Relaxed structures from a DFT study of a Si dangling bond (backed by one Ge, one O and one Si) near the interface of HfO2/SiO2 on Si0.75Ge0.25(001) strained to Si

They can include metastable forms and reference structures, such as a clean host or a free molecule. Learned potentials proposed many of the starting structures, and made any amorphous part.

A reaction's end (Ge22H6Hf33NO130Si100, net moment 1 μB), relaxed in r2SCAN:
292
Lattice="10.8885 0 0 0 10.8885 0 1.0626 -0.3853 38.1647" pbc="T T T"
O 2.836 2.766 0.075
O 8.303 8.136 0.124
Si 4.041 3.864 0.222
Si 9.468 9.273 0.2
Si 1.587 1.75 0.324
Si 1.99 7.06 0.292
Si 4.06 9.39 0.273
Si 7.197 6.982 0.399
Si 7.494 1.804 0.485
Si 9.134 3.572 0.481
Ge 2.818 0.057 1.535
Si 0.234 8.139 1.495
Si 8.505 0.052 1.631
Si 5.668 2.775 1.604
Si 3.061 5.507 1.633
Ge 5.578 8.181 1.622
Ge 8.294 5.39 1.728
Ge 0.058 2.754 1.759
Si 4.284 1.375 2.93
Ge 1.548 4.211 2.987
Si 9.798 6.79 2.954
Si 1.51 9.521 2.963
Ge 7.009 9.614 2.96
Si 6.906 4.091 3.128
Si 4.326 6.805 3.102
Si 9.757 1.293 3.168
Ge 2.92 2.736 4.346
Ge 8.39 8.159 4.337
Si 5.602 0.04 4.363
Si 8.335 2.711 4.419
Si 0.191 5.505 4.422
Si 2.901 8.197 4.359
Si 5.638 5.47 4.505
Si 0.246 10.841 4.462
Si 6.963 1.364 5.743
Si 1.554 6.85 5.742
Si 1.577 1.367 5.789
Si 4.246 4.101 5.775
Si 9.725 4.094 5.765
Si 7.029 6.829 5.81
Si 4.274 9.545 5.754
Si 9.727 9.517 5.765
Si 2.954 0.039 7.146
Ge 8.341 0 7.129
Ge 5.597 2.709 7.135
Si 11.085 2.729 7.146
Ge 2.892 5.478 7.148
Si 8.397 5.468 7.151
Ge 11.055 8.141 7.155
Si 5.646 8.194 7.151
Si 9.722 1.369 8.514
Si 1.532 4.098 8.534
Ge 6.989 4.115 8.518
Si 4.302 6.82 8.525
Ge 1.554 9.566 8.517
Si 4.279 1.355 8.574
Si 9.705 6.793 8.581
Si 6.993 9.531 8.555
Si 5.669 0.011 9.936
Si 11.023 -0.007 9.892
Ge 8.337 2.694 9.937
Si 2.935 2.779 9.883
Si 11.074 5.438 9.926
Si 5.623 5.467 9.913
Ge 2.944 8.178 9.93
Si 8.35 8.181 9.932
Si 1.541 1.377 11.115
Si 4.309 4.104 11.314
Si 9.686 4.103 11.27
Si 1.54 6.806 11.284
Si 6.96 6.829 11.269
Si 4.34 9.546 11.296
Si 9.688 9.537 11.342
Si 6.982 1.332 11.39
Ge 2.938 0.105 12.519
Ge 11.029 2.626 12.521
Si 2.964 5.523 12.617
Ge 8.319 5.482 12.668
Si 11.094 8.176 12.669
Si 8.314 -0.044 12.791
Si 5.647 2.732 12.751
Ge 5.654 8.158 12.759
Ge 1.552 4.056 13.805
Si 1.635 9.583 13.89
Si 4.273 1.342 14.079
Si 9.745 1.304 14.064
Si 7.001 4.094 14.133
Si 9.724 6.852 14.05
Si 4.097 6.776 14.346
Ge 7.008 9.504 14.355
Si 2.612 2.521 15.217
Si 10.945 5.23 15.158
Si 0.529 0.175 15.301
Si 8.732 2.988 15.317
H 3.431 5.779 15.294
Si 3.251 8.781 15.38
Si 5.038 10.424 15.401
Si 5.912 5.743 15.461
Si 8.277 7.847 15.632
O 1.547 1.386 15.726
O 9.854 4.115 15.769
O 7.136 6.721 15.908
N 1.122 6.045 16.197
H 2.029 5.647 16.384
O 3.004 3.332 16.575
O 8.175 2.236 16.659
O 11.169 10.274 16.729
H 5.294 -0.031 16.805
O 5.22 5.368 16.892
H 0.87 6.7 16.915
O 2.487 8.728 16.871
O 8.904 8.101 17.138
Si 1.257 9.4 17.705
Si 2.583 3.374 18.137
O 6.463 3.485 18.149
Si 7.875 2.696 18.179
O 10.002 5.921 18.205
O 1.064 3.962 18.302
Si 5.335 4.627 18.308
Si 9.761 7.516 18.392
O 11.217 8.238 18.368
O 2.694 1.889 18.741
O 9.228 3.467 18.674
O 3.824 4.222 18.783
Si 10.495 4.496 18.84
O 1.904 10.275 18.897
O 7.522 1.434 19.099
O 5.95 5.57 19.474
Si 2.057 0.778 19.712
O 8.994 7.776 19.82
O 0.567 1.329 20.079
O 6.685 10.053 20.156
Si 7.553 0.527 20.422
O 10.712 4.751 20.411
O 9.146 0.243 20.649
Si 6.385 5.182 20.988
O 2.929 0.587 21.052
Si 10.401 1.044 21.245
O 7.825 4.522 21.265
Si 9.188 8.002 21.42
Hf 5.996 8.794 21.486
O 5.275 4.153 21.611
O 6.384 6.658 21.688
O 7.07 1.215 21.796
O 3.245 5.757 21.836
O 10.358 8.961 21.784
Hf 9.71 4.466 22.017
O 10.03 2.42 22.095
O 4.144 8.228 22.053
O 7.848 8.575 22.248
O 2.837 3.144 22.341
O 9.312 6.584 22.256
O 1.544 7.699 22.324
Si 3.879 4.364 22.366
O 11.075 0.29 22.514
Si 3.008 7.185 22.543
O 5.391 10.276 22.741
Hf 3.138 1.036 22.965
O 11.29 4.823 23.326
Hf 0.695 9.237 23.307
Hf 7.577 6.638 23.514
O 2.589 9.953 23.462
Hf 6.574 0.853 23.69
O 4.896 1.957 23.747
O 1.589 1.818 23.924
O 3.834 4.598 24.023
O 6.464 5.006 23.989
Hf 10.433 1.54 24.14
O 8.855 4.867 24.129
O 8.404 1.979 24.174
O 3.342 7.206 24.218
O 5.875 7.615 24.215
Hf 4.438 9.195 24.296
Hf 1.84 3.832 24.352
O 11.462 7.827 24.837
Hf 10.427 6.034 24.912
O 10.629 10.595 24.903
O 8.73 7.454 24.964
O 6.219 10.151 25.052
O 3.713 0.338 25.227
Hf 7.497 3.604 25.182
Hf 5.034 5.921 25.154
O 10.99 3.078 25.433
O 1.376 5.48 25.648
O 6.574 1.671 25.708
Hf 4.537 2.198 25.888
O 2.713 3.012 26.075
O 5.583 4.01 26.1
Hf 2.156 7.317 26.183
O 3.714 8.774 26.199
O 6.697 6.268 26.49
O 3.758 6.022 26.678
O 8.597 9.766 26.691
O 9.783 5.99 26.784
Hf 6.814 -0.247 26.918
O 1.448 0.772 27.012
Hf 8.292 7.584 26.956
O 1.277 9.117 27.038
Hf 10.516 10.414 26.959
O 7.991 3.753 27.073
Hf 3.014 10.473 27.073
O 9.916 1.447 27.193
Hf 0.933 2.711 27.328
O 4.686 0.888 27.518
O 6.485 8.813 27.718
Hf 6.504 4.911 28.058
O 1.946 6.904 28.242
O 9.967 7.942 28.19
O 7.26 1.128 28.353
O 10.382 3.907 28.37
Hf 8.87 2.488 28.541
O 2.232 3.789 28.488
O 4.897 3.665 28.619
Hf 3.375 5.466 28.661
O 8.015 6.168 28.717
Hf 9.946 5.847 28.921
O 5.219 6.383 29.014
O 2.763 9.72 29.034
O 10.612 10.33 29.039
Hf 0.828 8.506 29.145
Hf 5.591 1.875 29.366
O 0.916 1.861 29.508
O 7.291 3.462 29.565
Hf 5.757 8.323 29.55
O 5.405 10.48 29.823
O 3.721 1.502 30.056
O 11.063 6.928 30.279
O 9.27 1.875 30.436
Hf 2.348 2.962 30.364
O 2.901 5.104 30.546
O 7.375 8.197 30.525
Hf 10.891 0.484 30.749
Hf 3.604 10.358 30.684
O 9.526 4.662 30.896
O 4.394 8.463 31.049
O 0.905 9.354 31.052
O 5.84 2.499 31.398
Hf 7.919 3.235 31.556
O 1.938 0.849 31.76
O 1.042 3.681 31.811
Si 10.563 4.496 32.115
Si 7.699 8.395 32.095
O 3.487 3.369 32.234
O 7.059 4.922 32.224
Hf 11.151 7.86 32.304
O 9.869 0.085 32.437
O 2.379 7.204 32.419
O 9.158 7.832 32.363
O 7.449 9.943 32.465
Hf 2.5 5.175 32.619
Si 4.821 2.591 32.672
O 7.791 1.695 32.787
O 11.22 5.804 32.785
O 6.485 7.582 32.909
O 3.2 9.828 32.86
O 4.252 1.105 33.039
Si 8.394 0.236 33.078
Si 2.737 0.466 33.148
O 4.709 5.933 33.095
Hf 4.04 7.941 33.119
O 9.737 3.576 33.208
Si 6.359 5.929 33.24
O 5.43 3.312 34.003
O 11.184 8.716 34.091
O 1.909 0.772 34.463
O 2.424 5.177 34.58
O 8.246 0.05 34.701
O 7.17 5.827 34.652
Si 9.96 3.423 34.871
O 3.401 7.591 34.975
O 11.489 2.876 35.203
O 8.769 2.494 35.41
O 9.622 4.903 35.411
O 9.244 7.459 35.392
O 3.471 2.535 35.476
Si 5.098 2.788 35.529
Si 10.742 8.128 35.52
Si 1.938 1.956 35.581
Si 8.473 6.049 35.609
Si 2.422 6.429 35.599
Si 7.786 1.226 35.709
O 6.174 1.552 35.662
O 11.804 6.962 35.878
O 5.434 3.783 36.779
O 10.802 9.203 36.768
O 1.842 1.265 37.042
O 2.829 5.852 37.067
O 7.858 5.972 37.109
O 8.108 0.759 37.211
H 5.775 9.578 37.231
H 10.696 3.623 37.328
O 4.007 7.908 37.963

A reaction's end (Ge22H6Hf33NO130Si100, net moment 1 μB), relaxed in r2SCAN:
292
Lattice="10.8885 0 0 0 10.8885 0 1.0626 -0.3853 38.1647" pbc="T T T"
O 2.837 2.77 0.093
O 8.305 8.14 0.141
Si 4.045 3.866 0.234
Si 9.473 9.273 0.213
Si 1.589 1.753 0.338
Si 1.993 7.06 0.304
Si 4.062 9.394 0.293
Si 7.2 6.983 0.412
Si 7.498 1.805 0.497
Si 9.137 3.576 0.498
Si 0.238 8.139 1.512
Ge 2.82 0.061 1.555
Si 8.509 0.054 1.647
Si 5.671 2.776 1.62
Ge 5.581 8.183 1.641
Ge 8.296 5.393 1.747
Si 3.064 5.509 1.65
Ge 0.061 2.757 1.775
Si 4.287 1.38 2.951
Ge 1.549 4.215 3.008
Si 9.8 6.794 2.975
Si 1.512 9.525 2.982
Ge 7.012 9.617 2.98
Si 6.907 4.094 3.147
Si 4.327 6.81 3.122
Si 9.759 1.297 3.186
Si 5.605 0.044 4.386
Ge 2.923 2.74 4.37
Si 8.337 2.715 4.439
Si 0.192 5.51 4.447
Si 2.903 8.203 4.382
Ge 8.393 8.164 4.361
Si 0.249 -0.042 4.482
Si 5.641 5.475 4.527
Si 1.578 1.372 5.816
Si 6.967 1.37 5.768
Si 4.247 4.109 5.799
Si 9.723 4.099 5.792
Si 7.031 6.834 5.836
Si 1.556 6.858 5.768
Si 9.731 9.524 5.788
Si 4.276 9.552 5.781
Si 2.955 0.046 7.178
Ge 8.345 0.005 7.153
Ge 5.601 2.721 7.157
Si 11.085 2.735 7.172
Ge 2.893 5.486 7.176
Si 8.397 5.474 7.185
Si 5.646 8.197 7.179
Ge 11.058 8.151 7.184
Si 9.723 1.375 8.542
Si 4.282 1.374 8.599
Si 1.528 4.109 8.562
Ge 6.982 4.125 8.557
Si 4.303 6.825 8.561
Si 9.712 6.8 8.612
Si 6.998 9.535 8.578
Ge 1.558 9.572 8.556
Si 5.678 0.029 9.948
Si 11.023 0.005 9.926
Si 2.936 2.798 9.911
Ge 8.343 2.706 9.965
Si 5.612 5.472 9.964
Si 11.082 5.453 9.967
Ge 2.949 8.18 9.973
Si 8.345 8.175 9.96
Si 1.546 1.401 11.143
Si 9.681 4.124 11.303
Si 1.55 6.809 11.347
Si 6.967 6.824 11.316
Si 4.361 9.564 11.308
Si 6.984 1.348 11.411
Si 4.284 4.119 11.379
Si 9.682 9.536 11.361
Ge 2.95 0.116 12.524
Ge 11.044 2.671 12.548
Si 2.957 5.541 12.738
Ge 8.307 5.462 12.735
Si 11.085 8.181 12.7
Si 8.319 -0.034 12.798
Si 5.634 2.733 12.776
Ge 5.669 8.192 12.777
Ge 1.541 4.077 13.923
Si 1.636 9.603 13.884
Si 9.767 1.306 14.039
Si 4.265 1.343 14.101
Si 9.724 6.861 14.103
Si 6.947 4.078 14.203
Si 4.227 6.91 14.226
Ge 7.021 9.532 14.371
Si 0.536 0.191 15.299
Si 2.63 2.518 15.276
Si 8.676 2.897 15.316
Si 10.849 5.191 15.254
Si 3.249 8.791 15.367
Si 5.045 10.435 15.421
Si 5.834 5.755 15.501
Si 8.243 7.848 15.651
O 1.562 1.378 15.764
O 9.733 4.08 15.775
O 7.061 6.754 15.911
O 3.063 3.377 16.57
O 8.256 2.057 16.659
O 11.145 10.242 16.688
H 5.282 -0.03 16.831
O 2.457 8.669 16.84
O 5.136 5.434 16.952
H 1.622 5.861 17.14
O 8.899 8.091 17.143
H 3.245 6.007 17.389
Si 1.259 9.418 17.681
O 6.438 3.408 17.831
N 2.383 5.639 17.786
Si 7.822 2.628 18.111
Si 2.536 3.627 18.105
O 10.079 5.917 18.114
O 0.844 3.76 18.192
Si 5.384 4.534 18.286
Si 9.802 7.501 18.365
O 11.233 8.274 18.394
H 2.2 6.149 18.646
O 2.604 2.071 18.712
O 9.057 3.524 18.663
Si 10.398 4.447 18.784
O 1.952 10.373 18.779
O 3.966 4.084 18.89
O 7.413 1.457 19.121
O 6.156 5.386 19.43
Si 2.046 0.891 19.614
O 9.034 7.705 19.804
O 11.409 1.299 20.035
O 6.669 10.037 20.165
O 10.668 4.739 20.347
Si 7.515 0.526 20.426
O 9.111 0.256 20.63
O 2.907 0.654 20.974
Si 6.429 5.127 21
Si 10.389 1.028 21.222
O 7.849 4.489 21.39
Si 9.22 7.974 21.398
Hf 6.006 8.77 21.5
O 5.286 4.138 21.616
O 6.39 6.63 21.638
O 10.377 8.956 21.747
O 7.046 1.213 21.802
O 3.252 5.754 21.808
Hf 9.76 4.453 22.014
O 4.141 8.216 21.993
O 10.047 2.409 22.085
O 7.875 8.535 22.224
O 2.838 3.153 22.331
O 9.362 6.571 22.259
O 1.551 7.686 22.306
Si 3.887 4.366 22.352
O 11.063 0.275 22.494
Si 3.019 7.183 22.524
O 5.392 10.263 22.743
Hf 3.141 1.038 22.886
O 11.323 4.82 23.316
Hf 0.707 9.232 23.283
O 2.603 9.96 23.422
Hf 7.599 6.611 23.481
Hf 6.574 0.84 23.694
O 4.886 1.935 23.741
O 1.608 1.8 23.896
O 3.843 4.607 24.008
O 6.48 4.998 23.992
Hf 10.448 1.527 24.124
O 8.881 4.847 24.132
O 8.415 1.956 24.172
O 3.355 7.215 24.197
O 5.885 7.609 24.164
Hf 1.861 3.813 24.345
Hf 4.436 9.204 24.304
O 11.474 7.824 24.822
Hf 10.44 6.029 24.9
O 8.727 7.433 24.948
O 10.654 10.587 24.896
Hf 5.05 5.924 25.143
O 6.232 10.133 25.054
O 3.731 0.3 25.246
Hf 7.511 3.59 25.172
O 11.011 3.058 25.42
O 1.384 5.47 25.641
O 6.578 1.661 25.702
Hf 4.542 2.179 25.877
O 2.724 3.001 26.069
O 5.59 3.999 26.092
Hf 2.162 7.304 26.179
O 3.725 8.752 26.205
O 6.694 6.273 26.488
O 3.765 6.01 26.667
O 8.614 9.756 26.681
O 9.797 5.992 26.775
Hf 6.832 -0.255 26.917
Hf 8.303 7.574 26.945
O 1.465 0.763 27.02
O 1.288 9.107 27.038
Hf 10.532 10.409 26.953
O 7.999 3.747 27.066
Hf 3.029 10.459 27.081
O 9.93 1.441 27.195
Hf 0.943 2.703 27.323
O 4.695 0.889 27.525
O 6.501 8.813 27.724
Hf 6.509 4.905 28.047
O 1.949 6.891 28.237
O 9.975 7.935 28.191
O 7.27 1.124 28.35
O 10.392 3.903 28.363
Hf 8.88 2.485 28.539
O 2.242 3.778 28.485
O 4.906 3.665 28.621
Hf 3.384 5.458 28.656
O 8.024 6.16 28.707
Hf 9.956 5.844 28.916
O 5.226 6.381 29.009
O 2.775 9.704 29.044
O 10.624 10.324 29.036
Hf 0.835 8.499 29.146
Hf 5.598 1.871 29.362
O 0.923 1.857 29.513
O 7.299 3.457 29.563
Hf 5.768 8.318 29.552
O 5.415 10.476 29.826
O 3.73 1.498 30.061
O 11.07 6.922 30.281
O 9.276 1.868 30.435
Hf 2.357 2.958 30.364
O 2.906 5.101 30.544
O 7.383 8.188 30.532
Hf 10.898 0.478 30.749
Hf 3.616 10.354 30.69
O 9.535 4.654 30.899
O 4.411 8.461 31.058
O 0.908 9.349 31.055
O 5.849 2.496 31.4
Hf 7.925 3.231 31.554
O 1.945 0.844 31.765
O 1.052 3.677 31.815
Si 10.572 4.492 32.118
Si 7.707 8.391 32.102
O 3.498 3.368 32.236
O 7.071 4.917 32.233
Hf 11.159 7.856 32.308
O 9.878 0.084 32.441
O 2.389 7.201 32.423
O 9.167 7.829 32.371
O 7.459 9.94 32.472
Hf 2.509 5.172 32.62
Si 4.83 2.59 32.675
O 7.801 1.694 32.79
O 11.23 5.8 32.787
O 6.496 7.578 32.919
O 3.208 9.825 32.866
O 4.259 1.104 33.045
Si 8.404 0.235 33.083
O 4.719 5.93 33.101
Hf 4.05 7.939 33.124
Si 2.745 0.464 33.153
O 9.75 3.574 33.217
Si 6.369 5.925 33.248
O 5.435 3.309 34.01
O 11.191 8.71 34.099
O 1.919 0.77 34.47
O 2.433 5.177 34.584
O 8.255 0.051 34.707
O 7.178 5.824 34.664
Si 9.97 3.422 34.878
O 3.411 7.59 34.982
O 11.498 2.874 35.217
O 8.779 2.494 35.419
O 9.63 4.901 35.422
O 9.252 7.456 35.405
O 3.48 2.532 35.489
Si 5.106 2.787 35.537
Si 10.751 8.124 35.529
Si 1.947 1.953 35.59
Si 8.481 6.047 35.62
Si 2.432 6.428 35.605
Si 7.796 1.226 35.716
O 6.184 1.553 35.671
O 11.813 6.959 35.888
O 5.439 3.78 36.791
O 10.809 9.197 36.78
O 1.849 1.264 37.054
O 2.84 5.854 37.076
O 7.867 5.971 37.123
O 8.117 0.762 37.222
H 10.698 3.629 37.346
H 5.778 9.584 37.252
O 4.009 7.912 37.982

A reaction's end (Ge22H6Hf33NO130Si100, net moment 1 μB), relaxed in r2SCAN:
292
Lattice="10.8885 0 0 0 10.8885 0 1.0626 -0.3853 38.1647" pbc="T T T"
O 2.862 2.77 0.08
O 8.332 8.138 0.128
Si 4.065 3.871 0.218
Si 9.493 9.278 0.196
Si 1.612 1.755 0.325
Si 2.016 7.064 0.289
Si 4.091 9.394 0.265
Si 7.223 6.986 0.398
Si 7.52 1.808 0.481
Si 9.165 3.576 0.476
Ge 2.85 0.061 1.531
Si 0.265 8.148 1.493
Si 8.534 0.059 1.631
Si 5.698 2.784 1.602
Si 3.088 5.514 1.634
Ge 5.608 8.191 1.622
Ge 8.328 5.394 1.725
Ge 0.087 2.763 1.762
Si 4.317 1.381 2.925
Si 9.832 6.794 2.95
Ge 1.579 4.217 2.988
Si 1.543 9.529 2.959
Ge 7.04 9.62 2.96
Si 6.941 4.098 3.125
Si 4.356 6.815 3.098
Si 9.788 1.3 3.167
Ge 2.957 2.741 4.349
Ge 8.424 8.163 4.338
Si 5.635 0.048 4.366
Si 8.369 2.72 4.421
Si 0.224 5.512 4.428
Si 2.934 8.207 4.361
Si 0.283 -0.038 4.459
Si 5.675 5.482 4.498
Si 7.001 1.372 5.742
Si 1.592 6.857 5.742
Si 1.613 1.372 5.791
Si 4.288 4.113 5.766
Si 9.76 4.1 5.771
Si 7.062 6.834 5.811
Si 9.765 9.524 5.756
Si 4.308 9.554 5.758
Ge 8.381 0.004 7.128
Ge 5.637 2.725 7.134
Ge 2.94 5.487 7.15
Si 2.99 0.049 7.159
Si 0.239 2.736 7.152
Si 8.431 5.476 7.16
Ge 0.203 8.152 7.157
Si 5.68 8.199 7.157
Si 9.766 1.368 8.511
Si 1.584 4.107 8.53
Ge 7.026 4.12 8.528
Si 4.342 6.826 8.539
Si 7.032 9.538 8.549
Ge 1.592 9.568 8.524
Si 4.318 1.382 8.572
Si 9.742 6.807 8.58
Si 5.715 0.038 9.917
Si 11.06 -0.006 9.911
Ge 8.384 2.689 9.945
Si 2.984 2.803 9.904
Si 5.663 5.469 9.943
Si 11.131 5.457 9.914
Si 8.382 8.188 9.939
Ge 2.977 8.183 9.956
Si 1.592 1.38 11.113
Si 9.755 4.112 11.232
Si 1.569 6.809 11.314
Si 7.017 6.827 11.281
Si 4.4 9.572 11.267
Si 7.025 1.33 11.393
Si 4.351 4.119 11.364
Si 9.715 9.54 11.357
Ge 2.994 0.117 12.535
Ge 11.077 2.636 12.528
Ge 8.404 5.46 12.665
Si 2.998 5.553 12.685
Ge 5.684 8.189 12.737
Si 11.096 8.167 12.702
Si 8.346 -0.045 12.819
Si 5.729 2.742 12.772
Ge 1.6 4.049 13.816
Si 1.652 9.596 13.866
Si 9.78 1.326 14.059
Si 4.336 1.361 14.089
Si 7.08 4.13 14.121
Si 9.74 6.824 14.101
Si 4.234 6.937 14.163
Ge 7.029 9.475 14.351
H 4.626 4.341 15.077
Si 2.679 2.541 15.246
Si 11.018 5.215 15.201
Si 0.567 0.198 15.286
Si 8.771 3.011 15.329
Si 5.606 5.53 15.428
Si 3.251 8.781 15.356
Si 5.066 10.421 15.401
Si 8.12 7.677 15.635
O 1.606 1.383 15.703
O 9.927 4.099 15.806
O 6.945 6.596 15.794
N 1.282 5.982 16.193
H 2.176 5.534 16.338
O 2.988 3.314 16.639
O 8.185 2.249 16.657
O 11.181 10.289 16.7
H 5.331 -0.045 16.807
O 2.478 8.712 16.843
H 1.075 6.613 16.949
O 5.067 5.562 17.014
O 8.772 7.972 17.13
Si 1.238 9.38 17.674
O 6.437 3.58 18.027
Si 7.818 2.742 18.156
Si 2.57 3.335 18.195
O 10.033 5.884 18.159
O 1.042 3.905 18.348
Si 5.274 4.679 18.32
Si 9.72 7.464 18.349
O 11.154 8.228 18.283
O 9.181 3.472 18.697
O 2.683 1.836 18.766
Si 10.474 4.47 18.846
O 3.805 4.175 18.86
O 1.872 10.225 18.899
O 7.402 1.512 19.105
O 5.925 5.549 19.524
Si 2.03 0.725 19.722
O 8.986 7.716 19.8
O 11.433 1.289 20.085
O 6.642 10.079 20.144
Si 7.494 0.566 20.402
O 10.678 4.766 20.413
O 9.091 0.282 20.598
Si 6.361 5.167 21.027
O 2.891 0.537 21.071
Si 10.355 1.038 21.234
O 7.805 4.518 21.307
Si 9.181 7.981 21.394
Hf 5.984 8.795 21.468
O 5.265 4.128 21.654
O 6.358 6.651 21.716
O 10.357 8.945 21.733
O 7.034 1.227 21.798
O 3.239 5.744 21.844
Hf 9.694 4.461 22.024
O 10.011 2.419 22.088
O 4.136 8.222 22.071
O 7.839 8.57 22.214
O 9.305 6.583 22.268
O 1.535 7.686 22.32
O 2.817 3.131 22.352
Si 3.861 4.348 22.381
O 10.993 0.268 22.515
Si 2.997 7.172 22.546
O 5.385 10.263 22.739
Hf 3.117 1.021 22.974
O 11.275 4.817 23.331
Hf 0.669 9.222 23.288
Hf 7.562 6.632 23.515
O 2.557 9.94 23.468
Hf 6.556 0.85 23.689
O 4.878 1.95 23.752
O 1.557 1.799 23.914
O 3.812 4.585 24.038
O 6.451 5.001 24.002
Hf 10.406 1.525 24.139
O 8.841 4.862 24.138
O 8.382 1.974 24.172
O 3.327 7.192 24.221
O 5.863 7.608 24.235
Hf 4.425 9.179 24.288
Hf 1.817 3.817 24.354
O 11.446 7.819 24.828
Hf 10.411 6.029 24.912
O 10.611 10.584 24.908
O 8.714 7.453 24.967
O 6.198 10.146 25.053
O 3.69 0.333 25.221
Hf 7.482 3.599 25.186
Hf 5.02 5.914 25.161
O 10.973 3.065 25.435
O 6.558 1.665 25.712
O 1.358 5.471 25.651
Hf 4.522 2.192 25.886
O 2.693 2.996 26.076
O 5.567 4.002 26.11
Hf 2.139 7.31 26.178
O 3.698 8.766 26.194
O 6.683 6.26 26.501
O 3.741 6.017 26.684
O 8.578 9.761 26.695
O 9.768 5.986 26.786
Hf 6.794 -0.253 26.918
O 1.431 0.762 27.018
Hf 8.276 7.579 26.957
O 1.261 9.107 27.036
Hf 10.499 10.404 26.958
O 7.977 3.746 27.078
Hf 2.999 10.465 27.065
O 9.901 1.438 27.198
Hf 0.919 2.703 27.328
O 4.671 0.879 27.516
O 6.469 8.807 27.72
Hf 6.491 4.904 28.067
O 1.927 6.896 28.242
O 9.954 7.94 28.19
O 7.245 1.121 28.355
O 10.369 3.9 28.372
Hf 8.857 2.481 28.541
O 2.22 3.784 28.489
O 4.884 3.659 28.632
Hf 3.36 5.464 28.662
O 8.004 6.16 28.726
Hf 9.936 5.842 28.918
O 5.206 6.378 29.02
O 2.754 9.709 29.028
O 10.603 10.324 29.044
Hf 0.817 8.501 29.142
Hf 5.58 1.867 29.368
O 0.91 1.856 29.514
O 7.282 3.455 29.571
Hf 5.749 8.318 29.552
O 5.391 10.472 29.825
O 3.711 1.493 30.062
O 11.051 6.926 30.281
O 9.261 1.867 30.439
Hf 2.344 2.958 30.364
O 2.888 5.102 30.55
O 7.369 8.2 30.527
Hf 10.885 0.479 30.749
Hf 3.586 10.348 30.681
O 9.523 4.653 30.902
O 4.384 8.456 31.051
O 0.912 9.349 31.051
O 5.839 2.486 31.401
Hf 7.915 3.228 31.557
O 1.934 0.843 31.767
O 1.041 3.673 31.818
Si 10.562 4.489 32.118
Si 7.696 8.395 32.096
O 3.489 3.367 32.235
O 7.059 4.916 32.229
Hf 11.15 7.854 32.298
O 9.867 0.079 32.441
O 2.377 7.198 32.424
O 9.157 7.834 32.367
O 7.445 9.942 32.473
Hf 2.498 5.17 32.62
Si 4.82 2.586 32.674
O 7.793 1.694 32.797
O 11.218 5.799 32.786
O 6.484 7.579 32.91
O 3.2 9.824 32.864
Si 8.394 0.233 33.082
O 4.25 1.105 33.053
O 4.711 5.929 33.101
Hf 4.041 7.938 33.117
Si 2.737 0.462 33.153
O 9.741 3.571 33.216
Si 6.361 5.926 33.243
O 5.435 3.308 34.003
O 11.193 8.71 34.089
O 1.915 0.769 34.472
O 2.424 5.174 34.584
O 8.251 0.047 34.707
O 7.177 5.829 34.656
Si 9.968 3.421 34.875
O 3.404 7.592 34.978
O 11.497 2.874 35.211
O 8.779 2.493 35.422
O 9.629 4.901 35.417
O 9.253 7.46 35.396
O 3.48 2.538 35.484
Si 5.107 2.789 35.529
Si 10.752 8.127 35.518
Si 1.948 1.956 35.585
Si 8.482 6.05 35.608
Si 2.428 6.429 35.6
Si 7.795 1.224 35.713
O 6.183 1.554 35.671
O 11.811 6.962 35.888
O 5.448 3.789 36.776
O 10.816 9.208 36.764
O 1.859 1.268 37.05
O 2.844 5.855 37.069
O 7.872 5.977 37.113
O 8.121 0.757 37.217
H 5.804 9.579 37.221
H 10.732 3.632 37.327
O 4.041 7.907 37.962
